Relaxed structures from a DFT study of a free-standing 1.07 nm thick (0001) film of Ru (P63/mmc); 5 atomic layers, with 7.9 N atoms/nm² adsorbed in an ordered layer on the top face

They can include metastable forms, forms that only their symmetry keeps from distorting, and reference structures, such as a clean host or a free molecule. Many lattices were held, and may come from another functional.

A film (1 N and 10 Ru atoms), relaxed in PBEsol:
11
Lattice="4.063 2.3458 0 -1.3543 2.3458 0 0 0 23.5" pbc="T T F"
Ru 0.114 3.193 7.627
Ru 2.812 3.187 7.623
Ru 0.122 1.634 9.666
Ru 1.471 3.977 9.658
Ru 0.126 3.2 11.793
Ru 2.826 3.195 11.76
Ru 0.081 1.61 13.861
Ru 1.488 3.987 13.909
Ru -0.034 3.108 15.995
Ru 2.515 3.015 16.165
N -1.31 2.371 17.094

A film (1 N and 10 Ru atoms), relaxed in PBEsol:
11
Lattice="4.063 2.3458 0 -1.3543 2.3458 0 0 0 23.5" pbc="T T F"
Ru 1.371 0.793 7.58
Ru 2.706 3.127 7.577
Ru 0.003 1.567 9.612
Ru 2.725 1.575 9.609
Ru 1.365 0.789 11.697
Ru 2.731 3.142 11.756
Ru 0.013 1.572 13.876
Ru 2.738 1.582 13.87
Ru 1.322 0.765 15.956
Ru 2.743 3.149 16.014
N 2.645 1.528 17.061

A film (1 N and 10 Ru atoms), relaxed in r2SCAN:
11
Lattice="4.063 2.3458 0 -1.3543 2.3458 0 0 0 23.5" pbc="T T F"
Ru 1.368 0.791 7.538
Ru 2.709 3.129 7.536
Ru 0.004 1.567 9.59
Ru 2.727 1.575 9.586
Ru 1.367 0.79 11.688
Ru 2.729 3.141 11.749
Ru 0.014 1.573 13.891
Ru 2.744 1.585 13.888
Ru 1.319 0.763 15.988
Ru 2.744 3.149 16.05
N 2.636 1.523 17.104
